Relaxed point defects in OsCa4Mg3Zn8C16O48 (R-3)

Each is one defect in a periodic cell, named by the atoms that it adds and removes. Nearby atoms may have rearranged, and its site needn't be the most stable one. Unless it was free, the lattice is the bulk crystal's, which may come from another functional.

One interstitial Ca atom (C16Ca5Mg3O48OsZn8, charge +1, atomic moments summing to 0.7 μB), loosely relaxed in r2SCAN:
81
Lattice="-4.7327 -8.1972 0 -9.4654 0 0 -4.7327 -2.7324 -10.3088" pbc="T T T"
O -13.072 -9.682 -9.449
C -11.806 -9.65 -9.383
O -17.735 -9.613 -9.339
O -8.694 -6.476 -9.308
O -6.406 -2.563 -9.29
C -16.47 -9.589 -9.167
O -11.201 -8.503 -9.221
O -15.388 -5.511 -9.182
C -14.101 -5.481 -9.158
C -9.399 -5.411 -9.195
O -13.444 -4.364 -9.159
O -15.956 -8.389 -9.074
O -13.429 -6.582 -9.146
O -10.687 -5.498 -9.144
O -8.818 -4.26 -9.134
O -11.022 -2.454 -9.071
Zn -14.359 -8.041 -7.973
Zn -7.052 -4.143 -8.042
Ca -9.256 -8.146 -7.871
Zn -11.749 -4.084 -7.918
Zn -12.319 -9.008 -7.212
O -7.626 -5.615 -6.767
O -3.637 -2.545 -6.757
O -15.168 -6.758 -6.65
O -5.495 -3.79 -6.737
C -4.913 -2.655 -6.712
O -10.362 -9.742 -6.596
C -6.986 -6.72 -6.572
O -10.137 -3.758 -6.588
C -9.498 -2.651 -6.592
O -8.177 -2.669 -6.648
O -14.819 -9.718 -6.511
O -10.448 -6.71 -6.533
O -12.33 -5.489 -6.55
O -7.659 -7.77 -6.287
C -11.696 -6.584 -6.303
O -12.368 -7.587 -5.812
Ca -14.134 -5.392 -5.085
Ca -9.214 -5.415 -5.07
Ca -2.398 -1.449 -5.03
Ca -7.023 -1.583 -4.627
O -6.782 -5.467 -3.938
C -6.964 -4.208 -3.816
O -12.869 -3.884 -3.837
O -8.147 -3.705 -3.828
O -5.949 -3.419 -3.846
O -4.323 -1.214 -3.772
O -11.137 -5.292 -3.714
C -11.606 -4.097 -3.736
O -10.812 -3.083 -3.735
C -9.528 -8.214 -3.614
O -6.038 -8.109 -3.632
O -8.764 -7.196 -3.629
C -14.22 -8.126 -3.52
O -10.8 -8.084 -3.512
O -13.566 -7.025 -3.469
O -8.877 -1.063 -3.509
Zn -7.1 -6.89 -2.411
Zn -11.828 -6.775 -2.404
Zn -4.591 -2.802 -2.423
Zn -9.382 -2.72 -2.347
O -8.13 -5.419 -1.36
O -7.756 -8.526 -1.312
C -9.418 -5.464 -1.275
C -4.705 -5.468 -1.267
O -12.881 -5.417 -1.273
O -5.396 -4.378 -1.331
O -2.927 -2.562 -1.325
O -7.625 -2.538 -1.283
O -5.689 -1.426 -1.271
C -2.338 -1.412 -1.283
O -10.055 -6.576 -1.219
O -5.351 -6.584 -1.187
O -10.076 -4.35 -1.244
O -10.518 -1.418 -1.203
C -6.979 -1.42 -1.232
O -12.317 -8.486 -1.136
Mg -11.757 -4.094 -0.101
Mg -7.041 -4.116 -0.071
Os -9.386 -0.033 -0.089
Mg -4.727 -0.047 -0.123

One interstitial Mg atom (C16Ca4Mg4O48OsZn8, charge +2), loosely relaxed in r2SCAN:
81
Lattice="-4.7327 -8.1972 0 -9.4654 0 0 -4.7327 -2.7324 -10.3088" pbc="T T T"
C -11.831 -9.56 -9.3
O -6.481 -2.494 -9.348
O -13.123 -9.549 -9.197
O -13.46 -4.374 -9.157
C -16.503 -9.535 -9.105
O -8.329 -9.524 -9.135
O -15.907 -8.385 -9.107
O -11.166 -8.434 -9.117
O -8.742 -6.523 -9.142
O -15.397 -5.526 -9.13
C -14.109 -5.488 -9.101
O -10.706 -5.453 -9.119
C -9.417 -5.423 -9.124
O -8.8 -4.285 -9.119
O -11.094 -2.431 -9.077
O -13.429 -6.592 -9.03
Mg -9.289 -8.087 -7.971
Zn -7.052 -4.204 -8.035
Zn -14.329 -8.049 -7.915
Zn -11.745 -4.052 -7.923
Zn -11.825 -9.315 -7.167
O -9.984 -9.686 -6.771
O -5.461 -3.728 -6.784
C -4.708 -2.702 -6.776
O -10.494 -6.925 -6.705
O -7.629 -5.596 -6.681
O -12.907 -2.775 -6.685
O -8.069 -2.702 -6.652
O -14.666 -9.646 -6.631
O -7.791 -7.82 -6.636
O -15.248 -6.844 -6.582
C -7.065 -6.757 -6.645
C -11.744 -6.707 -6.579
O -10.076 -3.681 -6.586
C -9.401 -2.611 -6.641
O -12.572 -7.735 -6.457
O -12.247 -5.538 -6.518
Ca -7.108 -9.524 -5.104
Ca -9.351 -5.454 -5.114
Ca -4.712 -5.349 -5.093
Ca -7.032 -1.656 -4.506
O -6.793 -5.52 -3.87
C -7.012 -4.271 -3.775
O -8.201 -3.781 -3.808
O -5.997 -3.472 -3.808
O -4.4 -1.254 -3.842
C -9.547 -8.228 -3.714
O -10.819 -8.016 -3.66
O -8.728 -7.255 -3.735
C -11.66 -4.061 -3.681
O -3.468 -3.921 -3.737
O -10.907 -3.012 -3.723
C -14.208 -8.128 -3.552
O -6.025 -8.093 -3.625
O -13.512 -7.048 -3.59
O -11.135 -5.235 -3.647
O -8.89 -1.081 -3.494
Zn -7.124 -6.893 -2.386
Zn -11.826 -6.753 -2.405
Zn -4.596 -2.792 -2.39
Zn -9.435 -2.718 -2.336
O -7.778 -8.497 -1.277
O -8.119 -5.419 -1.271
O -5.385 -4.355 -1.259
O -7.645 -2.496 -1.268
O -2.935 -2.533 -1.253
O -5.714 -1.366 -1.282
O -10.04 -6.573 -1.227
O -5.364 -6.57 -1.164
C -9.412 -5.451 -1.236
C -4.708 -5.455 -1.219
O -12.885 -5.424 -1.217
O -10.069 -4.337 -1.199
O -10.523 -1.373 -1.157
C -7.005 -1.371 -1.22
C -2.347 -1.382 -1.231
O -12.352 -8.438 -1.118
Mg -9.467 -8.195 -0.072
Mg -11.78 -4.098 -0.052
Mg -7.053 -4.064 -0.051
Os -14.132 -8.178 -0.015

One interstitial Mg atom (C16Ca4Mg4O48OsZn8, charge +1, atomic moments summing to 0.7 μB), loosely relaxed in r2SCAN:
81
Lattice="-4.7327 -8.1972 0 -9.4654 0 0 -4.7327 -2.7324 -10.3088" pbc="T T T"
O -13.038 -9.652 -9.486
C -11.774 -9.643 -9.374
O -6.402 -2.565 -9.282
C -16.518 -9.552 -9.103
O -8.342 -9.545 -9.126
O -11.162 -8.494 -9.148
O -15.929 -8.397 -9.135
O -13.447 -6.569 -9.13
O -8.762 -6.56 -9.142
O -15.405 -5.499 -9.133
C -14.117 -5.467 -9.129
O -10.718 -5.476 -9.143
C -9.43 -5.454 -9.136
O -13.461 -4.351 -9.121
O -8.805 -4.321 -9.143
O -11.095 -2.437 -9.06
Zn -14.383 -8.043 -7.977
Zn -7.071 -4.134 -7.995
Mg -9.379 -8.13 -7.932
Zn -11.762 -4.065 -7.875
Zn -12.315 -8.998 -7.258
O -10.181 -9.675 -6.75
O -7.795 -7.836 -6.664
O -10.419 -6.8 -6.704
C -7.07 -6.774 -6.672
O -7.624 -5.614 -6.719
O -5.515 -3.726 -6.692
O -13.014 -2.679 -6.669
O -8.131 -2.664 -6.668
C -4.826 -2.645 -6.727
O -15.25 -6.867 -6.59
O -10.078 -3.781 -6.614
C -9.459 -2.667 -6.589
O -14.788 -9.747 -6.481
O -12.263 -5.53 -6.516
C -11.642 -6.644 -6.357
O -12.292 -7.64 -5.825
Ca -7.146 -9.501 -5.088
Ca -9.266 -5.452 -5.101
Ca -4.688 -5.404 -5.102
Ca -6.952 -1.569 -4.67
O -6.779 -5.469 -3.906
O -8.679 -7.28 -3.76
C -7.011 -4.215 -3.788
O -8.213 -3.75 -3.849
O -6.021 -3.396 -3.769
O -4.372 -1.272 -3.831
C -9.51 -8.246 -3.676
O -11.112 -5.24 -3.694
C -11.654 -4.071 -3.709
O -3.466 -3.955 -3.747
O -10.922 -3.009 -3.74
O -5.986 -8.103 -3.629
C -14.165 -8.121 -3.53
O -10.766 -8.042 -3.54
O -13.518 -7.017 -3.481
O -8.821 -1.058 -3.53
Zn -7.088 -6.888 -2.412
Zn -11.801 -6.739 -2.398
Zn -4.588 -2.809 -2.395
Zn -9.4 -2.706 -2.393
O -8.116 -5.396 -1.367
O -7.741 -8.521 -1.328
O -10.025 -6.573 -1.259
C -9.407 -5.446 -1.288
O -5.379 -4.372 -1.271
O -2.91 -2.55 -1.272
O -7.641 -2.511 -1.273
O -5.697 -1.411 -1.283
C -2.313 -1.402 -1.263
O -5.349 -6.581 -1.168
C -4.697 -5.466 -1.22
O -12.875 -5.426 -1.206
O -10.075 -4.34 -1.238
O -10.489 -1.393 -1.186
C -6.989 -1.398 -1.23
O -12.312 -8.456 -1.124
Mg -7.054 -4.097 -0.055
Mg -4.737 -0.048 -0.11
Os -14.09 -8.199 -0.046
Mg -11.781 -4.088 -0.043

One interstitial Zn atom (C16Ca4Mg3O48OsZn9, charge +2), loosely relaxed in r2SCAN:
81
Lattice="-4.7327 -8.1972 0 -9.4654 0 0 -4.7327 -2.7324 -10.3088" pbc="T T T"
Os -14.191 -2.78 -10.307
O -6.516 -2.517 -9.185
O -17.755 -9.662 -9.115
C -16.446 -9.591 -9.067
C -11.916 -9.623 -9.107
O -15.896 -8.441 -9.054
O -11.338 -8.447 -9.135
O -8.71 -6.552 -9.128
O -10.726 -5.568 -9.082
C -14.186 -5.503 -9.07
C -9.453 -5.469 -9.09
O -6.006 -5.523 -9.092
O -13.531 -4.383 -9.109
O -8.849 -4.342 -9.067
O -13.189 -9.649 -9.01
O -13.507 -6.6 -9.049
O -11.067 -2.498 -9.033
Zn -9.495 -8.26 -8.82
Zn -7.112 -4.219 -7.886
Zn -11.85 -4.095 -7.909
Zn -14.106 -8.166 -7.823
O -10.266 -9.904 -6.73
O -5.473 -3.921 -6.706
C -4.833 -2.818 -6.697
O -15.14 -6.877 -6.596
C -6.952 -6.883 -6.56
O -12.323 -5.643 -6.636
O -10.337 -3.665 -6.575
O -8.193 -3.052 -6.557
O -13.024 -2.779 -6.618
C -9.441 -2.737 -6.602
O -14.528 -9.7 -6.5
O -7.538 -8.049 -6.533
O -12.401 -7.87 -6.511
C -11.746 -6.778 -6.531
O -7.64 -5.808 -6.536
O -10.438 -6.793 -6.405
Zn -9.359 -8.344 -6.171
Ca -14.083 -5.424 -5.08
Ca -11.64 -1.602 -5.065
Ca -9.402 -5.162 -5.045
Ca -7.308 -1.478 -5.026
O -9.012 -9.09 -4.257
C -9.592 -8.026 -3.751
O -11.423 -5.372 -3.755
O -6.504 -5.242 -3.658
C -11.772 -4.142 -3.671
O -8.216 -3.804 -3.653
O -3.547 -3.799 -3.728
O -10.86 -3.228 -3.675
O -6.144 -3.032 -3.712
C -14.312 -8.18 -3.557
O -10.859 -8.082 -3.589
O -6.133 -8.091 -3.628
O -13.575 -7.132 -3.573
O -8.909 -6.957 -3.574
C -6.952 -4.041 -3.64
O -9.034 -1.154 -3.559
Zn -11.881 -6.84 -2.353
Zn -7.165 -6.808 -2.431
Zn -4.709 -2.788 -2.331
Zn -9.418 -2.728 -2.281
O -7.818 -8.482 -1.271
O -3.001 -2.527 -1.271
O -5.401 -6.588 -1.179
C -9.478 -5.494 -1.192
O -8.187 -5.468 -1.2
C -4.753 -5.472 -1.227
O -12.927 -5.437 -1.204
O -10.128 -4.374 -1.215
O -5.431 -4.37 -1.203
O -7.673 -2.511 -1.195
O -10.584 -1.384 -1.151
C -7.042 -1.388 -1.19
O -5.752 -1.358 -1.235
C -2.407 -1.376 -1.234
O -12.418 -8.465 -1.119
O -10.118 -6.603 -1.145
Mg -11.761 -4.094 -0.033
Mg -7.165 -4.1 -0.029
Mg -4.724 -0.016 -0.009

One interstitial Zn atom (C16Ca4Mg3O48OsZn9, charge +1, atomic moments summing to 0.7 μB), loosely relaxed in r2SCAN:
81
Lattice="-4.7327 -8.1972 0 -9.4654 0 0 -4.7327 -2.7324 -10.3088" pbc="T T T"
Mg -9.454 -2.738 -10.293
O -17.725 -9.615 -9.319
O -11.338 -8.447 -9.32
O -8.729 -6.488 -9.348
C -9.453 -5.429 -9.159
C -16.448 -9.576 -9.116
C -11.899 -9.6 -9.142
O -13.518 -6.596 -9.097
C -14.19 -5.495 -9.108
O -10.731 -5.548 -9.074
O -6.011 -5.507 -9.12
O -13.533 -4.375 -9.15
O -8.861 -4.298 -9.061
O -6.457 -2.483 -9.098
O -13.171 -9.651 -9.008
O -15.905 -8.414 -9.009
O -11.06 -2.479 -9.035
Zn -9.482 -8.207 -8.856
Zn -7.091 -4.173 -7.895
Zn -11.852 -4.093 -7.91
Zn -14.151 -8.171 -7.832
O -7.677 -5.768 -6.653
O -12.455 -5.638 -6.666
O -5.433 -3.908 -6.697
O -12.971 -2.764 -6.707
Zn -9.431 -8.2 -6.557
O -12.459 -7.879 -6.616
O -15.184 -6.863 -6.603
O -10.308 -3.722 -6.567
C -4.779 -2.818 -6.565
C -9.462 -2.749 -6.578
O -14.605 -9.726 -6.474
C -11.853 -6.754 -6.503
C -6.989 -6.835 -6.472
O -8.196 -3.003 -6.547
O -10.604 -6.739 -6.165
O -5.423 -1.746 -6.222
O -7.596 -7.918 -6.099
Ca -14.144 -5.434 -5.078
Ca -9.352 -5.227 -5.006
Ca -11.74 -1.622 -4.994
Ca -7.338 -1.425 -5.014
O -3.517 -3.856 -3.808
O -6.179 -3.088 -3.762
O -13.528 -7.171 -3.652
O -11.36 -5.399 -3.722
O -6.582 -5.292 -3.74
C -11.742 -4.177 -3.692
C -6.996 -4.075 -3.664
O -10.851 -3.245 -3.678
C -14.286 -8.206 -3.556
O -10.79 -8.189 -3.619
C -9.501 -8.183 -3.599
O -6.099 -8.112 -3.597
O -8.858 -7.067 -3.599
O -8.256 -3.832 -3.598
O -4.124 -1.1 -3.639
O -9.012 -1.178 -3.511
Zn -11.846 -6.885 -2.412
Zn -7.167 -6.841 -2.428
Zn -4.686 -2.696 -2.441
Zn -9.432 -2.736 -2.267
O -5.376 -6.572 -1.258
O -12.911 -5.411 -1.298
C -4.736 -5.446 -1.318
O -5.426 -4.353 -1.328
O -2.998 -2.511 -1.293
O -12.425 -8.462 -1.178
O -7.782 -8.461 -1.161
O -10.115 -6.614 -1.154
C -9.477 -5.5 -1.207
O -8.192 -5.468 -1.236
O -10.132 -4.384 -1.217
O -7.673 -2.503 -1.199
O -10.575 -1.394 -1.15
C -7.039 -1.383 -1.193
O -5.755 -1.357 -1.187
C -2.401 -1.372 -1.209
Mg -11.761 -4.084 -0.072
Mg -7.149 -4.084 -0.07
Os -9.441 -0.016 -0.056

One interstitial Os atom (C16Ca4Mg3O48Os2Zn8, charge +2, atomic moments summing to 1.9 μB), loosely relaxed in r2SCAN:
81
Lattice="-4.7327 -8.1972 0 -9.4654 0 0 -4.7327 -2.7324 -10.3088" pbc="T T T"
O -17.487 -9.624 -9.503
Os -9.602 -8.522 -9.269
O -11.582 -8.442 -9.251
O -8.771 -6.628 -9.275
C -12.074 -9.643 -9.154
C -9.489 -5.522 -9.175
O -13.588 -4.272 -9.174
O -6.556 -2.487 -9.152
C -16.244 -9.612 -9.134
O -13.548 -6.495 -9.135
O -10.765 -5.609 -9.142
C -14.239 -5.42 -9.142
O -6.057 -5.449 -9.144
O -8.857 -4.418 -9.136
O -13.317 -9.757 -9.038
O -15.757 -8.444 -9.003
O -10.945 -2.543 -9.007
Zn -11.83 -4.112 -7.899
Zn -14.146 -8.144 -7.774
Zn -7.131 -4.21 -7.84
Zn -9.409 -8.273 -6.896
O -12.974 -2.762 -6.808
O -12.449 -7.894 -6.69
O -7.711 -5.783 -6.666
O -12.421 -5.66 -6.734
O -5.429 -3.919 -6.71
O -15.207 -6.845 -6.628
C -11.812 -6.781 -6.629
O -10.28 -3.723 -6.591
O -8.178 -2.964 -6.607
C -4.779 -2.824 -6.609
C -9.45 -2.737 -6.592
C -7.017 -6.855 -6.54
O -14.604 -9.724 -6.444
O -10.541 -6.789 -6.41
O -7.619 -7.967 -6.286
O -5.402 -1.746 -6.255
Ca -14.11 -5.471 -5.129
Ca -9.407 -5.291 -5.084
Ca -11.806 -1.607 -5.052
Ca -7.328 -1.383 -5.052
O -11.444 -5.373 -3.88
O -3.575 -3.804 -3.894
O -13.498 -7.257 -3.795
O -6.53 -5.268 -3.771
C -11.802 -4.146 -3.778
O -10.791 -8.153 -3.672
O -6.093 -8.143 -3.677
O -8.846 -7.062 -3.669
C -7.022 -4.079 -3.693
O -10.914 -3.221 -3.696
O -6.267 -3.043 -3.736
C -14.283 -8.264 -3.638
C -9.503 -8.169 -3.644
O -8.296 -3.921 -3.647
O -4.142 -1.092 -3.637
O -9.018 -1.234 -3.518
Zn -7.159 -6.818 -2.55
Zn -11.854 -6.861 -2.527
Zn -4.702 -2.695 -2.504
Zn -9.462 -2.801 -2.362
O -5.327 -6.603 -1.454
O -12.873 -5.361 -1.486
C -4.697 -5.428 -1.358
C -9.499 -5.524 -1.251
O -8.212 -5.493 -1.27
O -10.15 -4.4 -1.252
O -5.425 -4.35 -1.348
O -2.968 -2.472 -1.297
O -12.519 -8.436 -1.199
O -7.812 -8.426 -1.215
O -10.145 -6.635 -1.213
O -7.775 -2.485 -1.213
C -7.134 -1.378 -1.216
O -5.858 -1.353 -1.235
C -2.413 -1.317 -1.203
O -1.112 -1.288 -1.095
Mg -11.763 -4.071 -0.103
Mg -7.224 -4.07 -0.13
Mg -4.749 -0.089 -0.076
Os -4.752 -8.098 -0.032

One interstitial Os atom (C16Ca4Mg3O48Os2Zn8, charge +1, atomic moments summing to 1 μB), loosely relaxed in r2SCAN:
81
Lattice="-4.7327 -8.1972 0 -9.4654 0 0 -4.7327 -2.7324 -10.3088" pbc="T T T"
O -17.524 -9.74 -9.416
Os -9.617 -8.583 -9.395
O -11.584 -8.5 -9.315
O -8.762 -6.608 -9.279
C -12.078 -9.687 -9.164
C -9.476 -5.527 -9.176
O -13.571 -4.346 -9.165
C -16.276 -9.674 -9.119
O -13.538 -6.564 -9.139
O -10.759 -5.615 -9.108
C -14.225 -5.483 -9.14
O -6.044 -5.504 -9.147
O -8.861 -4.403 -9.133
O -6.574 -2.544 -9.14
O -13.323 -9.787 -9.017
O -15.8 -8.495 -8.998
O -10.93 -2.589 -9.003
Zn -7.14 -4.188 -7.878
Zn -11.802 -4.139 -7.893
Zn -14.162 -8.178 -7.806
Zn -9.378 -8.139 -7.029
O -12.951 -2.767 -6.814
O -12.461 -7.905 -6.719
O -7.687 -5.752 -6.686
O -12.443 -5.668 -6.711
O -5.441 -3.858 -6.731
C -4.764 -2.775 -6.667
O -15.194 -6.842 -6.629
C -11.837 -6.789 -6.599
O -8.182 -2.948 -6.566
C -9.457 -2.746 -6.557
C -7 -6.829 -6.54
O -10.264 -3.754 -6.547
O -10.1 -9.857 -6.392
O -14.646 -9.742 -6.445
O -7.629 -7.922 -6.262
O -10.579 -6.803 -6.307
Ca -14.144 -5.403 -5.129
Ca -7.254 -1.35 -5.067
Ca -9.357 -5.318 -5.037
Ca -11.855 -1.584 -5.044
O -6.606 -5.286 -3.856
O -3.549 -3.783 -3.933
O -13.491 -7.217 -3.842
O -11.39 -5.324 -3.833
C -11.775 -4.105 -3.772
O -6.252 -3.075 -3.83
C -14.258 -8.238 -3.673
O -6.072 -8.133 -3.693
C -7.047 -4.079 -3.743
O -10.914 -3.155 -3.678
C -9.522 -8.169 -3.603
O -10.809 -8.11 -3.612
O -8.822 -7.089 -3.624
O -8.31 -3.885 -3.635
O -8.975 -1.199 -3.553
O -4.201 -1.117 -3.631
Zn -11.923 -6.785 -2.475
Zn -7.091 -6.8 -2.503
Zn -4.723 -2.762 -2.487
Zn -9.461 -2.759 -2.354
O -5.303 -6.611 -1.432
O -12.857 -5.301 -1.408
O -5.471 -4.307 -1.391
O -8.204 -5.485 -1.284
O -10.137 -4.388 -1.251
O -2.987 -2.481 -1.306
O -12.525 -8.434 -1.198
O -7.811 -8.433 -1.22
O -10.139 -6.622 -1.195
C -9.49 -5.514 -1.249
O -7.772 -2.477 -1.222
C -7.131 -1.366 -1.222
O -5.857 -1.347 -1.236
C -2.426 -1.334 -1.223
C -4.709 -5.385 -1.114
O -1.124 -1.318 -1.136
Mg -7.173 -4.073 -0.157
Mg -11.776 -4.097 -0.114
Mg -4.747 -0.091 -0.082
Os -4.76 -8.19 -0.011

One interstitial C atom (C17Ca4Mg3O48OsZn8, charge +4), loosely relaxed in r2SCAN:
81
Lattice="-4.7327 -8.1972 0 -9.4654 0 0 -4.7327 -2.7324 -10.3088" pbc="T T T"
Os -9.482 -10.853 -10.208
O -8.275 -9.404 -9.282
O -10.748 -5.51 -9.253
O -13.367 -9.482 -9.181
C -12.148 -9.314 -9.186
O -11.43 -8.312 -9.169
O -8.752 -6.52 -9.2
C -9.467 -5.444 -9.25
O -8.878 -4.299 -9.248
O -11.439 -10.596 -9.146
C -16.455 -9.482 -9.119
O -15.854 -8.35 -9.056
O -13.495 -4.325 -9.088
O -13.557 -6.541 -9.046
C -14.195 -5.441 -9.023
O -11.116 -2.414 -9.049
O -6.018 -5.413 -8.949
C -10.206 -10.382 -8.516
Zn -11.573 -4.159 -8.011
Zn -9.404 -7.905 -7.943
Zn -7.379 -4.374 -7.886
Zn -14.287 -8.114 -7.753
O -10.122 -9.814 -7.435
O -8.012 -2.858 -6.772
O -10.611 -6.895 -6.736
C -11.885 -6.727 -6.674
O -12.381 -5.532 -6.682
O -10.032 -3.821 -6.733
C -9.312 -2.756 -6.691
O -7.919 -8.012 -6.649
C -7.19 -6.952 -6.556
O -7.729 -5.789 -6.587
O -14.566 -9.796 -6.512
O -12.668 -7.739 -6.499
O -15.39 -7.091 -6.364
O -12.708 -2.818 -6.436
C -4.288 -3.308 -6.255
O -5.317 -3.851 -6.146
Ca -11.861 -9.534 -5.117
Ca -9.539 -5.52 -5.124
Ca -16.351 -9.367 -5.006
Ca -14.096 -5.828 -4.914
O -4.247 -1.229 -3.889
C -9.415 -8.212 -3.803
O -10.681 -7.978 -3.809
O -8.576 -7.231 -3.812
O -8.379 -4.058 -3.756
O -3.694 -3.958 -3.804
O -11.358 -5.252 -3.748
O -6.503 -5.27 -3.664
C -11.878 -4.073 -3.725
C -7.091 -4.122 -3.679
O -11.126 -3.031 -3.702
O -6.412 -3.032 -3.664
O -8.874 -1.253 -3.552
C -14.1 -8.274 -3.414
O -5.904 -8.089 -3.413
O -13.323 -7.255 -3.394
Zn -9.471 -2.868 -2.509
Zn -4.742 -2.729 -2.533
Zn -11.699 -6.755 -2.413
Zn -7.128 -6.774 -2.423
O -10.075 -6.578 -1.268
O -12.887 -5.377 -1.255
C -9.459 -5.441 -1.255
O -8.174 -5.413 -1.251
O -2.959 -2.448 -1.276
O -5.91 -1.28 -1.307
O -7.769 -8.408 -1.216
C -4.692 -5.401 -1.182
O -10.13 -4.34 -1.24
O -5.403 -4.338 -1.243
O -7.818 -2.451 -1.195
C -7.172 -1.363 -1.156
C -2.382 -1.311 -1.169
O -5.354 -6.555 -1.059
O -12.547 -8.396 -0.958
O -1.069 -1.33 -0.979
Mg -9.543 -8.191 -0.129
Mg -11.779 -4.057 -0.064
Mg -7.159 -4.027 -0.124

One interstitial C atom (C17Ca4Mg3O48OsZn8, charge +3, atomic moments summing to 1 μB), loosely relaxed in r2SCAN:
81
Lattice="-4.7327 -8.1972 0 -9.4654 0 0 -4.7327 -2.7324 -10.3088" pbc="T T T"
Os -18.795 -10.884 -10.192
O -17.739 -9.511 -9.192
O -13.498 -9.246 -9.199
O -10.717 -5.502 -9.159
O -13.39 -4.321 -9.162
C -16.425 -9.498 -9.113
C -12.265 -9.248 -9.067
O -11.417 -8.331 -9.121
O -8.734 -6.542 -9.15
C -9.434 -5.449 -9.144
O -8.828 -4.313 -9.096
O -11.081 -2.419 -9.099
O -15.898 -8.343 -9.036
O -13.507 -6.521 -9.029
C -14.144 -5.432 -9.049
O -5.956 -5.366 -9.003
O -11.796 -10.52 -8.857
C -10.465 -10.527 -8.832
Zn -9.364 -8.015 -7.939
Zn -11.631 -4.151 -7.908
Zn -14.324 -8.075 -7.7
Zn -7.303 -4.333 -7.692
O -10.066 -10.106 -7.538
C -4.687 -2.985 -6.839
O -10.541 -7.048 -6.661
C -11.82 -6.853 -6.669
O -7.853 -8.045 -6.622
O -12.613 -7.864 -6.593
O -12.294 -5.655 -6.647
O -5.463 -3.937 -6.613
O -10.18 -3.785 -6.607
O -8.152 -2.872 -6.555
O -12.957 -2.841 -6.565
C -9.434 -2.73 -6.589
O -14.698 -9.762 -6.538
C -7.185 -6.944 -6.533
O -7.807 -5.819 -6.548
O -15.374 -6.974 -6.402
Ca -11.879 -9.528 -5.074
Ca -9.581 -5.493 -5.081
Ca -14.067 -5.529 -5.03
Ca -11.757 -1.383 -5.029
O -10.729 -7.991 -3.776
O -6.341 -3.064 -3.757
O -4.251 -1.18 -3.803
C -9.452 -8.178 -3.742
O -8.659 -7.168 -3.74
O -11.362 -5.262 -3.685
O -6.493 -5.287 -3.69
C -7.063 -4.132 -3.71
O -8.346 -4.036 -3.735
O -3.645 -3.903 -3.659
O -13.45 -7.188 -3.582
C -11.836 -4.068 -3.616
O -11.049 -3.054 -3.609
O -8.919 -1.209 -3.641
C -14.19 -8.236 -3.547
O -6.004 -8.139 -3.495
Zn -9.379 -2.801 -2.455
Zn -4.733 -2.713 -2.477
Zn -11.77 -6.802 -2.433
Zn -7.102 -6.787 -2.448
O -12.398 -8.443 -1.299
O -10.053 -6.562 -1.269
O -8.13 -5.413 -1.269
O -7.659 -2.48 -1.276
C -7.018 -1.368 -1.294
O -5.729 -1.345 -1.287
O -12.824 -5.389 -1.19
C -9.421 -5.439 -1.25
C -4.634 -5.428 -1.159
O -5.355 -4.375 -1.227
O -10.071 -4.321 -1.196
O -2.865 -2.407 -1.176
O -7.688 -8.371 -1.128
C -2.299 -1.272 -1.102
O -5.261 -6.59 -1.048
O -10.434 -1.244 -1.017
Mg -9.479 -8.174 -0.091
Mg -7.096 -4.036 -0.1
Mg -11.738 -4.033 -0.03

O in place of one Ca atom (C16Ca3Mg3O49OsZn8, charge -2), loosely relaxed in r2SCAN:
80
Lattice="-4.7327 -8.1972 0 -9.4654 0 0 -4.7327 -2.7324 -10.3088" pbc="T T T"
Os -14.196 -2.757 -10.282
Mg -9.472 -2.756 -10.288
O -10.74 -5.542 -9.28
O -11.226 -8.48 -9.166
O -8.783 -6.61 -9.165
C -9.461 -5.51 -9.186
O -8.845 -4.373 -9.159
C -11.868 -9.585 -9.091
O -8.354 -9.549 -9.123
O -13.509 -6.615 -9.113
C -14.198 -5.52 -9.121
O -6.012 -5.542 -9.128
O -13.541 -4.401 -9.13
O -6.504 -2.526 -9.112
C -16.524 -9.576 -9.05
O -13.16 -9.615 -9.018
O -15.9 -8.442 -9.019
O -11.138 -2.488 -9.023
Zn -11.849 -4.279 -7.902
Zn -7.204 -4.159 -7.858
Zn -9.427 -8.168 -7.832
Zn -14.154 -8.106 -7.808
O -10.541 -6.863 -6.852
O -7.698 -5.728 -6.759
O -10.051 -9.787 -6.685
O -12.436 -8.001 -6.687
C -11.796 -6.877 -6.743
C -7.11 -6.835 -6.664
O -12.519 -5.805 -6.683
O -10.282 -4.489 -6.709
O -5.511 -3.815 -6.699
O -12.959 -2.873 -6.709
C -4.772 -2.759 -6.724
O -7.779 -7.952 -6.618
O -15.276 -6.901 -6.581
O -8.184 -2.828 -6.556
C -9.345 -2.394 -6.35
O -10.415 -3.128 -6.266
O -14.388 -9.37 -6.123
Ca -4.727 -5.432 -5.157
Ca -11.789 -9.53 -5.101
Ca -11.862 -1.439 -5.14
O -3.613 -3.919 -3.799
O -6.328 -3.118 -3.807
O -4.262 -1.16 -3.804
C -9.491 -8.153 -3.658
O -10.784 -8.053 -3.672
O -13.492 -7.137 -3.668
O -6.531 -5.326 -3.687
C -7.109 -4.163 -3.668
C -14.178 -8.227 -3.576
O -5.998 -8.185 -3.614
O -8.756 -7.144 -3.554
C -11.788 -4.079 -3.62
O -8.353 -4.04 -3.561
O -11.082 -2.995 -3.573
O -11.274 -5.221 -3.542
O -8.824 -1.154 -3.502
Zn -11.803 -6.802 -2.455
Zn -7.123 -6.849 -2.47
Zn -4.735 -2.736 -2.522
Zn -9.44 -2.801 -2.428
O -5.408 -4.369 -1.301
O -5.775 -1.343 -1.288
O -7.779 -8.495 -1.198
O -5.39 -6.586 -1.197
O -12.914 -5.454 -1.212
C -9.464 -5.501 -1.175
O -8.176 -5.491 -1.178
C -4.736 -5.468 -1.241
O -10.118 -4.389 -1.161
O -7.693 -2.503 -1.206
O -3.012 -2.54 -1.245
C -7.065 -1.38 -1.215
C -2.392 -1.407 -1.2
O -12.428 -8.447 -1.132
O -10.102 -6.62 -1.147
O -10.564 -1.419 -1.142
Mg -7.09 -4.149 -0.054
Mg -11.825 -4.137 -0.005
